Relaxed structures from a DFT study of interstitial H near the interface of amorphous HfO2 on amorphous InGa3Zn2O8

They can include metastable forms and reference structures, such as a clean host or a free molecule. Learned potentials proposed many of the starting structures, and made any amorphous part.

A periodic cell (Ga30HHf40In10O160Zn20, charge -1), relaxed in r2SCAN:
261
Lattice="11 0 0 0 11 0 0 0 25.96" pbc="T T T"
O 6.274 8.379 0.019
Ga 0.854 4.851 0.182
O 0.622 1.335 0.374
Ga 1.802 9.352 0.545
O 4.505 5.75 0.744
O 4.266 10.986 0.669
O 0.528 8.045 0.813
O 3.438 8.454 0.916
Zn 4.751 1.888 0.976
O 10.255 5.832 0.953
In 9.731 2.43 1.091
O 7.672 9.961 1.336
Zn 7.265 0.853 1.719
O 1.818 5.5 1.677
O 7.171 5.859 1.708
Zn 7.066 7.965 1.796
In 9.767 9.814 1.83
O 1.027 10.358 1.933
Ga 1.395 1.286 2.126
O 6.202 2.612 2.139
Zn 5.695 4.571 2.065
Ga 4.489 9.765 2.094
O 3.147 2.023 2.18
Ga 0.497 6.768 2.265
O 9.025 7.781 2.331
O 0.58 3.023 2.392
O 9.332 0.856 2.48
O 8.883 3.713 2.548
Ga 8.888 5.598 2.519
In 3.46 6.758 2.463
Zn 2.619 3.838 2.696
O 5.221 8.071 2.868
O 5.76 0.049 2.997
O 1.698 7.843 3.161
O 4.235 4.887 3.374
O 3.33 10.158 3.476
Zn 7.536 2.866 3.615
O 10.582 5.79 3.561
Zn 4.051 1.004 3.7
Ga 1.491 9.651 3.729
Ga 0.162 4.063 3.896
O 10.309 9.628 3.982
O 1.169 0.743 4.063
O 8.164 6.036 4.277
In 10.085 0.789 4.513
In 9.067 7.929 4.488
Ga 6.745 10.629 4.473
O 1.897 4.271 4.563
Ga 5.451 7.857 4.719
O 7.106 8.862 4.682
O 3.475 6.885 4.874
O 8.025 0.939 4.953
O 10.23 2.959 5.036
O 6.592 3.542 5.092
Ga 3.475 5.031 5.167
O 3.69 1.942 5.278
Ga 7.221 5.166 5.548
O 1.626 9.312 5.594
O 5.901 6.412 5.724
O 5.881 0.197 5.995
In 1.919 1.179 6.021
Ga 2.767 8.015 6.126
Zn 5.069 2.869 6.191
O 4.587 8.662 6.349
O 9.749 7.873 6.449
O 10.822 0.3 6.556
Zn 0.02 9.293 6.693
Ga 7.471 1.051 6.787
Ga 10.467 3.372 6.81
O 4.087 4.505 6.837
Ga 4.761 10.337 7.142
O 1.085 2.621 7.29
O 10.553 5.124 7.289
O 7.959 5.163 7.261
Zn 5.679 7.197 7.428
O 3.046 10.966 7.403
O 6.341 2.289 7.566
O 9.122 2.281 7.58
Ga 9.132 6.594 7.625
O 2.048 7.432 7.711
O 8.343 10.712 7.809
Ga 9.954 0.597 8.231
O 7.427 7.62 8.243
Zn 0.938 5.872 8.278
O 5.81 10.374 8.634
In 7.718 3.572 8.667
O 0.394 9.812 8.665
Ga 4.215 4.624 8.788
O 4.567 6.619 8.887
Ga 7.474 9.382 8.904
Ga 2.215 10.282 8.912
Zn 1.821 2.592 8.989
O 3.809 2.804 9.098
Zn 5.493 1.5 9.183
O 10.22 6.894 9.204
Ga 2.878 7.356 9.451
O 6.036 4.589 9.556
O 2.38 5.433 9.561
O 3.509 9.143 9.565
O 1.998 0.729 9.974
Ga 10.741 8.689 10.045
O 9.934 0.982 10.064
O 7.221 1.986 10.065
In 6.34 6.601 10.21
O 8.964 9.294 10.18
O 8.886 4.146 10.422
O 6.452 8.802 10.519
O 1.374 7.846 10.58
O 1.156 3.077 10.713
Ga 9.592 5.861 10.677
Ga 4.891 9.861 10.695
O 4.88 0.686 10.805
Ga 8.322 0.863 11.038
Zn 0.543 0.45 11.165
In 3.346 1.974 11.214
O 8.168 6.816 11.196
Ga 1.867 4.736 11.39
Zn 7.202 3.418 11.519
O 3.603 4.032 11.519
O 0.035 5.277 11.618
O 5.056 6.703 11.843
Ga 7.979 8.732 11.764
In 10.272 3.11 11.922
O 0.142 9.627 11.863
O 7.73 10.614 12.251
O 4.505 9.381 12.411
O 8.334 2.076 12.492
Ga 4.69 5.069 12.493
Ga 1.182 8.045 12.486
O 10.98 1.3 12.814
O 2.191 6.354 12.808
O 2.804 0.965 12.945
O 6.191 4.125 12.874
O 1.469 3.768 13.237
Zn 5.658 8.051 13.208
O 10.617 7.365 13.256
O 7.567 8.115 13.438
Zn 10.367 10.379 13.478
Zn 3.481 10.258 13.674
O 9.928 4.105 13.752
Hf 0.319 5.566 13.811
Hf 7.392 0.837 14.11
Hf 1.537 2.011 14.077
O 2.113 8.637 14.088
O 4.319 5.254 14.317
Zn 8.498 6.895 14.624
O 5.749 2.115 14.712
Hf 3.207 6.917 14.715
O 8.925 10.674 14.734
Hf 5.946 4.224 15.017
O 7.754 4.977 14.982
O 4.892 8.016 15.002
O 0.552 10.858 15.082
O 8.458 2.1 15.337
O 6.119 10.666 15.295
O 1.702 5.667 15.364
O 2.938 2.428 15.534
O 10.158 5.943 15.556
O 3.338 10.625 15.561
O 0.25 2.342 15.669
Hf 9.347 3.959 15.742
H 5.942 5.913 16.022
Hf 9.94 0.835 16.088
Hf 4.64 1.094 16.103
Hf 1.603 9.491 16.132
O 7.814 7.758 16.271
Hf 6.111 8.909 16.483
O 2.675 7.678 16.622
O 10.982 8.16 16.701
O 5.64 3.842 16.999
O 0.018 4.176 17.115
Hf 0.71 6.272 17.051
Hf 1.817 3.038 17.165
O 8.439 4.425 17.536
O 10.08 10.421 17.524
O 5.964 1.232 17.633
Hf 9.113 8.503 17.727
Hf 6.764 5.747 17.766
O 5.408 7.37 17.756
O 9.503 1.912 17.854
O 3.518 1.963 17.922
O 7.486 9.742 17.882
O 2.167 10.084 17.908
O 2.22 4.875 18.039
O 4.906 9.836 17.977
O 1.043 1.743 18.491
Hf 3.624 8.185 18.474
O 8.205 6.917 18.726
Hf 5.299 2.897 18.788
Hf 9.962 3.735 18.858
O 10.723 5.837 18.886
O 1.601 7.575 19.005
Hf 10.035 0.484 19.242
Hf 6.374 10.962 19.213
Hf 2.671 0.534 19.305
O 5.937 4.892 19.375
O 10.094 8.488 19.55
O 6.916 2.168 19.812
O 3.754 6.564 19.756
Hf 1.739 5.676 19.914
O 4.625 0.963 20.019
O 3.212 9.497 20.138
O 8.336 10.846 20.133
O 8.738 4.591 20.182
O 0.731 10.842 20.175
O 0.671 3.93 20.268
O 4.182 3.465 20.437
Hf 9.422 6.544 20.414
O 9.8 2.157 20.457
Hf 0.915 8.82 20.528
O 6.118 9.759 20.954
O 2.335 1.651 21.117
Hf 4.708 5.351 21.144
Hf 7.634 3.272 21.312
O 0.366 6.83 21.279
O 8.047 7.717 21.351
Hf 0.527 2.344 21.506
O 2.596 5.562 21.754
Hf 8.071 9.66 21.816
Hf 4.344 9.057 21.874
O 10.246 9.508 21.942
Hf 4.203 2.027 21.972
O 6.609 4.911 21.956
O 5.28 7.193 22.044
O 2.261 8.444 22.162
O 9.099 5.668 22.434
O 6.221 2.152 22.514
O 4.202 10.977 22.529
O 4.224 3.977 22.899
Hf 7.21 6.675 22.931
O 8.697 2.804 22.976
O 0.45 3.5 23.119
Hf 1.606 6.765 23.063
O 0.405 0.95 23.219
O 7.186 8.712 23.513
O 8.643 10.779 23.511
Hf 10.638 10.172 23.748
Hf 9.624 4.406 23.888
O 3.144 1.726 24.029
O 0.285 8.213 23.963
O 4.261 8.937 24.027
Hf 7.093 2.199 24.411
O 3.086 6.365 24.405
O 0.293 5.8 24.517
O 5.779 5.959 24.47
Hf 1.246 2.189 24.649
Hf 3.902 10.878 24.556
O 6.05 0.315 24.701
O 8.478 6.546 24.709
Hf 4.123 4.481 24.77
O 1.902 10.293 24.949
O 8.002 3.93 25.076
Hf 7.471 9.956 25.16
O 5.402 3.006 25.406
Hf 10.17 7.367 25.397
Hf 4.616 7.456 25.351
O 10.656 3.5 25.528
O 2.311 3.829 25.468
O 9.579 9.419 25.526
Zn 7.181 5.495 25.808
O 8.195 1.28 25.902

A periodic cell (Ga30HHf40In10O160Zn20, charge +1), relaxed in r2SCAN:
261
Lattice="11 0 0 0 11 0 0 0 25.96" pbc="T T T"
O 6.285 8.357 -0.002
Ga 0.86 4.797 0.215
O 0.629 1.303 0.389
Ga 1.806 9.333 0.564
O 4.511 5.698 0.739
O 4.275 10.965 0.663
O 0.489 8.065 0.842
O 3.443 8.43 0.913
Zn 4.776 1.86 1.001
O 10.274 5.802 0.952
In 9.729 2.421 1.097
O 7.7 9.938 1.301
Zn 7.287 0.828 1.701
O 1.832 5.5 1.679
O 7.176 5.84 1.709
Zn 7.079 7.952 1.78
In 9.793 9.788 1.812
O 1.056 10.357 1.948
Ga 1.41 1.286 2.131
O 6.229 2.607 2.14
Zn 5.71 4.554 2.096
Ga 4.498 9.758 2.097
O 3.164 2.015 2.181
Ga 0.509 6.765 2.273
O 9.023 7.764 2.331
O 0.595 3.037 2.363
O 9.336 0.838 2.458
Ga 8.89 5.603 2.536
In 3.465 6.753 2.473
O 8.905 3.713 2.564
Zn 2.639 3.826 2.711
O 5.231 8.066 2.853
O 5.772 0.048 2.967
O 1.713 7.85 3.153
O 4.237 4.896 3.387
O 3.355 10.153 3.495
Zn 7.554 2.853 3.631
O 10.586 5.798 3.563
Zn 4.055 1 3.715
Ga 1.51 9.658 3.734
Ga 0.157 4.067 3.869
O 10.302 9.641 3.974
O 1.175 0.771 4.059
O 8.169 6.057 4.29
In 10.084 0.797 4.487
In 9.052 7.958 4.485
Ga 6.748 10.664 4.458
O 1.888 4.255 4.57
Ga 5.442 7.897 4.708
O 7.095 8.9 4.694
O 8.016 1.003 4.909
O 3.456 6.899 4.881
O 10.244 2.971 5.03
O 6.608 3.567 5.103
O 3.68 2.01 5.247
Ga 3.447 5.053 5.168
Ga 7.201 5.207 5.55
O 1.609 9.327 5.591
O 5.88 6.452 5.717
O 5.858 0.288 5.945
In 1.886 1.325 6.001
Ga 2.743 8.031 6.121
Zn 5.056 2.927 6.162
O 4.557 8.72 6.324
O 10.807 0.363 6.533
O 9.722 7.939 6.452
Ga 7.449 1.166 6.737
Zn 0.003 9.354 6.667
Ga 10.422 3.441 6.793
O 4.061 4.547 6.846
Ga 4.714 10.423 7.067
O 1.024 2.689 7.335
O 7.917 5.231 7.278
O 10.511 5.183 7.303
O 3.015 0.078 7.366
Zn 5.638 7.271 7.402
O 6.302 2.362 7.57
O 9.066 2.356 7.556
Ga 9.103 6.657 7.613
O 2.008 7.457 7.706
O 8.302 10.808 7.756
Ga 9.925 0.672 8.184
O 7.385 7.693 8.215
Zn 0.904 5.914 8.292
O 0.374 9.898 8.649
O 5.756 10.453 8.569
In 7.676 3.653 8.675
Ga 4.196 4.714 8.77
Ga 7.42 9.475 8.803
O 4.52 6.699 8.873
Ga 2.18 10.416 8.873
Zn 1.738 2.758 9.04
Zn 5.482 1.543 9.149
O 3.747 2.926 9.153
O 10.184 6.967 9.203
Ga 2.822 7.439 9.437
O 3.43 9.232 9.536
O 5.989 4.667 9.591
O 2.342 5.52 9.626
O 1.964 0.858 9.963
O 9.913 1.072 10.02
Ga 10.706 8.765 9.999
O 7.167 2.109 10.093
O 8.922 9.411 10.1
In 6.304 6.688 10.164
O 8.847 4.226 10.449
O 6.376 8.885 10.438
O 1.317 7.904 10.594
Ga 4.821 9.93 10.641
Ga 9.525 5.944 10.665
O 4.858 0.746 10.762
O 1.076 3.243 10.777
Ga 8.312 0.986 10.984
Zn 0.494 0.576 11.119
In 3.36 2.063 11.165
O 8.119 6.939 11.165
Ga 1.813 4.897 11.458
Zn 7.237 3.512 11.567
Ga 7.889 8.881 11.612
O 3.512 4.075 11.728
O 10.92 5.456 11.733
O 0.119 9.712 11.819
O 5.066 6.722 11.858
In 10.262 3.231 12.035
O 7.653 10.758 12.181
O 4.423 9.417 12.35
O 8.405 2.135 12.493
Ga 4.76 5.092 12.51
Ga 1.171 8.149 12.484
O 2.075 6.423 12.82
O 2.893 1.083 12.948
O 0.092 1.398 12.867
O 6.25 4.154 13.003
Zn 5.615 8.13 13.156
O 1.265 3.913 13.331
O 7.501 8.37 13.307
Zn 10.502 10.576 13.425
O 10.611 7.608 13.49
Zn 3.441 10.314 13.632
O 9.683 4.25 13.833
Hf 0.147 5.667 13.905
Hf 7.442 0.794 14.069
Hf 1.692 2.175 14.068
O 2.161 8.675 14.068
O 4.292 5.261 14.362
Zn 9.069 8.374 14.36
O 5.816 2.051 14.699
Hf 3.169 6.931 14.683
O 8.936 10.542 14.688
O 4.924 7.949 14.959
Hf 5.711 4.04 15.063
O 0.445 10.6 15.117
O 8.583 2.059 15.298
O 1.634 5.721 15.338
O 6.141 10.613 15.261
O 3.158 2.592 15.495
O 3.304 10.653 15.541
O 0.576 2.034 15.75
O 7.306 5.11 15.651
O 10.088 5.907 15.719
H 7.883 6.88 15.71
Hf 9.14 4.089 15.821
O 8.003 7.817 15.985
Hf 10.002 0.781 16.105
Hf 4.641 1.031 16.092
Hf 1.623 9.411 16.165
Hf 6.074 8.866 16.449
O 2.753 7.638 16.612
O 0.022 8.066 16.752
O 10.97 4.002 17.041
O 5.441 3.864 17.068
Hf 0.695 6.138 17.096
Hf 1.867 2.929 17.181
O 5.53 7.105 17.534
O 10.06 10.321 17.52
O 5.966 1.119 17.61
O 8.426 4.171 17.728
Hf 9.204 8.409 17.796
O 7.492 9.56 17.831
O 3.517 1.8 17.874
O 9.581 1.77 17.87
Hf 6.818 5.497 17.892
O 4.921 9.625 17.928
O 2.146 10.055 17.914
O 2.186 4.773 18.009
Hf 3.69 7.969 18.471
O 1.077 1.721 18.597
O 8.25 6.766 18.63
Hf 5.281 2.733 18.845
Hf 10.066 3.576 18.905
O 10.751 5.687 18.909
O 1.674 7.439 19.002
Hf 6.432 10.854 19.215
Hf 2.683 0.434 19.329
Hf 10.1 0.362 19.26
O 6.103 4.629 19.508
O 10.147 8.363 19.55
O 3.859 6.334 19.667
O 6.936 1.987 19.802
Hf 1.787 5.545 19.943
O 4.645 0.853 19.975
O 3.268 9.328 20.101
O 8.379 10.7 20.071
O 0.79 10.71 20.191
O 0.734 3.834 20.326
O 8.858 4.462 20.271
O 9.86 2.015 20.463
O 4.167 3.362 20.45
Hf 9.474 6.422 20.469
Hf 0.999 8.705 20.541
O 6.146 9.682 20.917
O 2.365 1.53 21.148
Hf 4.736 5.24 21.235
Hf 7.598 3.196 21.285
O 0.416 6.723 21.272
O 8.051 7.617 21.296
Hf 0.56 2.223 21.543
O 2.659 5.535 21.763
Hf 8.113 9.562 21.8
Hf 4.381 8.988 21.884
O 10.276 9.4 21.927
Hf 4.197 1.952 22.035
O 6.644 4.841 22.022
O 5.288 7.117 22.011
O 2.288 8.379 22.165
O 6.218 2.089 22.498
O 9.151 5.679 22.48
O 4.237 10.908 22.526
O 8.698 2.764 22.928
O 4.238 3.921 22.925
Hf 7.237 6.627 22.956
O 0.482 3.425 23.124
Hf 1.628 6.702 23.104
O 0.423 0.884 23.238
O 7.178 8.665 23.463
O 8.671 10.705 23.467
Hf 10.663 10.096 23.74
Hf 9.663 4.321 23.865
O 3.168 1.664 24.019
O 0.334 8.151 23.973
O 4.272 8.872 24.022
Hf 7.097 2.167 24.407
O 3.102 6.314 24.417
O 0.308 5.739 24.522
O 5.791 5.924 24.472
Hf 3.922 10.81 24.568
O 6.071 0.271 24.687
Hf 1.269 2.131 24.675
O 8.46 6.573 24.737
Hf 4.139 4.441 24.819
O 8.026 3.906 25.041
O 1.915 10.257 24.954
Hf 7.495 9.914 25.135
O 5.423 2.96 25.406
Hf 10.186 7.311 25.402
Hf 4.633 7.414 25.375
O 10.669 3.454 25.522
O 2.326 3.775 25.489
O 9.597 9.378 25.489
Zn 7.209 5.453 25.815
O 8.212 1.261 25.874

A periodic cell (Ga30HHf40In10O160Zn20, net moment 1 μB), relaxed in r2SCAN:
261
Lattice="11 0 0 0 11 0 0 0 25.96" pbc="T T T"
O 6.25 8.403 0.018
Ga 0.857 4.841 0.186
O 0.63 1.337 0.397
Ga 1.794 9.367 0.56
O 4.502 5.739 0.746
O 4.27 10.989 0.67
O 10.265 5.837 0.947
O 0.463 8.109 0.859
O 3.423 8.455 0.917
Zn 4.769 1.886 0.992
In 9.743 2.438 1.105
O 7.697 9.963 1.311
Zn 7.285 0.851 1.708
O 1.818 5.518 1.671
O 7.167 5.855 1.708
Zn 7.064 7.97 1.781
In 9.787 9.8 1.82
O 1.054 10.38 1.958
Ga 1.408 1.298 2.144
O 6.216 2.621 2.143
Zn 5.696 4.572 2.076
Ga 4.49 9.772 2.097
O 3.16 2.032 2.189
Ga 0.499 6.781 2.269
O 9.001 7.776 2.345
O 0.591 3.04 2.392
O 9.34 0.853 2.472
Ga 8.882 5.618 2.531
In 3.459 6.764 2.467
O 8.898 3.728 2.561
Zn 2.62 3.846 2.705
O 5.22 8.078 2.863
O 5.769 0.057 2.98
O 1.707 7.854 3.16
O 4.23 4.899 3.384
O 3.349 10.164 3.5
Zn 7.545 2.872 3.623
O 10.58 5.809 3.562
Zn 4.057 1.013 3.713
Ga 1.506 9.661 3.741
Ga 0.15 4.078 3.89
O 10.301 9.636 3.983
O 1.17 0.764 4.079
O 8.165 6.048 4.294
In 10.079 0.794 4.504
In 9.047 7.951 4.496
Ga 6.74 10.651 4.467
O 1.884 4.279 4.573
Ga 5.434 7.881 4.718
O 7.088 8.886 4.702
O 8.013 0.975 4.935
O 3.463 6.899 4.883
O 10.23 2.97 5.036
O 6.6 3.555 5.105
Ga 3.456 5.049 5.171
O 3.678 1.989 5.266
Ga 7.204 5.19 5.555
O 1.611 9.317 5.602
O 5.882 6.435 5.724
O 5.856 0.248 5.971
In 1.898 1.266 6.021
Ga 2.746 8.021 6.134
Zn 5.056 2.909 6.178
O 4.562 8.693 6.348
O 9.723 7.907 6.462
O 10.806 0.334 6.558
Zn 0.002 9.325 6.685
Ga 7.442 1.117 6.761
Ga 10.431 3.408 6.805
O 4.066 4.533 6.851
Ga 4.728 10.386 7.109
O 1.045 2.667 7.32
O 7.928 5.196 7.277
O 10.524 5.154 7.302
O 3.023 0.032 7.394
Zn 5.643 7.233 7.419
O 6.302 2.328 7.576
O 9.077 2.323 7.57
Ga 9.112 6.62 7.626
O 2.024 7.426 7.716
O 8.302 10.763 7.776
Ga 9.916 0.637 8.207
O 7.393 7.651 8.236
Zn 0.922 5.875 8.29
O 5.766 10.411 8.611
In 7.681 3.614 8.677
O 0.382 9.826 8.661
Ga 4.193 4.67 8.789
Ga 7.433 9.429 8.847
O 4.535 6.661 8.893
Ga 2.184 10.349 8.895
Zn 1.757 2.669 9.028
Zn 5.453 1.542 9.178
O 3.759 2.87 9.15
O 10.193 6.911 9.219
Ga 2.839 7.395 9.453
O 6.002 4.63 9.592
O 2.361 5.466 9.61
O 3.45 9.185 9.56
O 1.937 0.783 9.974
O 9.906 1.019 10.038
Ga 10.711 8.701 10.019
O 7.167 2.058 10.085
O 8.934 9.35 10.12
In 6.32 6.65 10.187
O 8.852 4.18 10.445
O 6.41 8.841 10.48
O 1.333 7.843 10.606
Ga 9.552 5.885 10.688
Ga 4.849 9.899 10.663
O 4.831 0.719 10.783
O 1.129 3.154 10.77
Ga 8.303 0.945 11.008
Zn 0.481 0.452 11.15
In 3.303 2.007 11.211
O 8.146 6.888 11.192
Ga 1.844 4.813 11.439
Zn 7.212 3.477 11.547
O 3.551 4.035 11.688
O 10.961 5.331 11.707
Ga 7.938 8.835 11.674
O 5.084 6.691 11.873
O 0.075 9.608 11.854
In 10.266 3.149 12.024
O 7.668 10.701 12.199
O 4.476 9.379 12.372
O 8.348 2.114 12.498
Ga 4.739 5.07 12.537
Ga 1.136 8.044 12.501
O 10.974 1.293 12.827
O 2.111 6.328 12.826
O 2.803 0.953 12.934
O 6.251 4.142 12.986
Zn 5.657 8.085 13.18
O 1.298 3.741 13.331
O 10.599 7.427 13.435
O 7.558 8.332 13.387
H 8.142 6.072 13.454
Zn 10.376 10.392 13.478
Zn 3.44 10.232 13.639
O 9.733 4.163 13.844
Hf 0.237 5.534 13.891
Hf 7.405 0.802 14.085
Hf 1.549 1.958 14.101
O 2.11 8.622 14.066
O 4.301 5.241 14.383
Zn 8.824 7.341 14.491
O 5.715 2.024 14.7
Hf 3.178 6.924 14.716
O 8.919 10.678 14.723
O 4.92 7.942 14.968
Hf 5.742 4.011 15.055
O 0.534 10.794 15.059
O 8.449 2.124 15.345
O 6.121 10.614 15.27
O 1.66 5.67 15.375
O 3.017 2.434 15.505
O 3.304 10.568 15.539
O 7.336 5.037 15.627
O 10.074 5.933 15.643
O 0.374 2.207 15.754
Hf 9.153 4.056 15.841
Hf 9.935 0.839 16.103
Hf 4.596 0.985 16.113
O 7.953 7.88 16.145
Hf 1.563 9.455 16.16
Hf 6.168 8.856 16.424
O 2.707 7.669 16.608
O 0.004 8.101 16.718
O 5.393 3.933 17.036
O 10.963 4.111 17.085
Hf 0.689 6.201 17.096
Hf 1.823 2.983 17.16
O 10.12 10.373 17.494
O 5.944 1.198 17.611
O 5.482 7.174 17.551
O 8.442 4.259 17.747
Hf 9.137 8.48 17.731
Hf 6.851 5.614 17.812
O 9.518 1.828 17.881
O 3.492 1.864 17.895
O 4.944 9.7 17.93
O 7.496 9.691 17.894
O 2.147 10.087 17.902
O 2.19 4.817 18.024
Hf 3.689 8.07 18.439
O 1.041 1.768 18.564
O 8.24 6.839 18.683
Hf 5.271 2.83 18.806
Hf 10.056 3.639 18.923
O 10.753 5.758 18.924
O 1.657 7.503 18.993
Hf 10.067 0.407 19.249
Hf 6.404 10.926 19.211
Hf 2.673 0.489 19.322
O 6.082 4.752 19.432
O 10.133 8.433 19.544
O 3.84 6.445 19.678
O 6.915 2.087 19.795
Hf 1.781 5.611 19.931
O 4.627 0.925 19.992
O 3.255 9.412 20.097
O 8.355 10.798 20.116
O 0.768 10.782 20.187
O 0.735 3.887 20.335
O 8.866 4.524 20.299
O 4.179 3.435 20.437
O 9.859 2.069 20.459
Hf 9.459 6.505 20.457
Hf 0.964 8.765 20.514
O 6.128 9.737 20.922
O 2.363 1.587 21.137
Hf 4.739 5.317 21.185
Hf 7.596 3.253 21.282
O 0.403 6.786 21.279
O 8.042 7.683 21.323
Hf 0.557 2.266 21.531
O 2.657 5.589 21.755
Hf 8.086 9.628 21.805
Hf 4.365 9.041 21.87
O 10.253 9.458 21.936
Hf 4.207 2.003 22.003
O 6.635 4.902 21.992
O 5.281 7.175 22.022
O 2.275 8.437 22.153
O 6.221 2.136 22.507
O 9.131 5.737 22.514
O 4.234 10.958 22.529
O 8.703 2.792 22.921
O 4.237 3.965 22.907
Hf 7.222 6.682 22.961
O 0.486 3.458 23.125
Hf 1.624 6.762 23.082
O 0.419 0.924 23.236
O 7.141 8.725 23.473
O 8.651 10.757 23.487
Hf 10.646 10.144 23.74
Hf 9.673 4.344 23.842
O 3.168 1.71 24.023
O 0.333 8.205 23.982
O 4.251 8.916 24.023
Hf 7.101 2.208 24.407
O 3.085 6.349 24.418
O 0.295 5.784 24.511
O 5.775 5.962 24.474
Hf 3.922 10.856 24.565
O 6.068 0.316 24.706
Hf 1.27 2.16 24.674
Hf 4.133 4.475 24.789
O 8.418 6.688 24.769
O 8.019 3.967 25.009
O 1.913 10.309 24.963
Hf 7.482 9.942 25.141
O 5.422 3.006 25.41
Hf 10.176 7.353 25.396
Hf 4.611 7.451 25.367
O 10.663 3.489 25.523
O 2.321 3.813 25.479
O 9.588 9.424 25.497
Zn 7.204 5.5 25.806
O 8.21 1.319 25.894
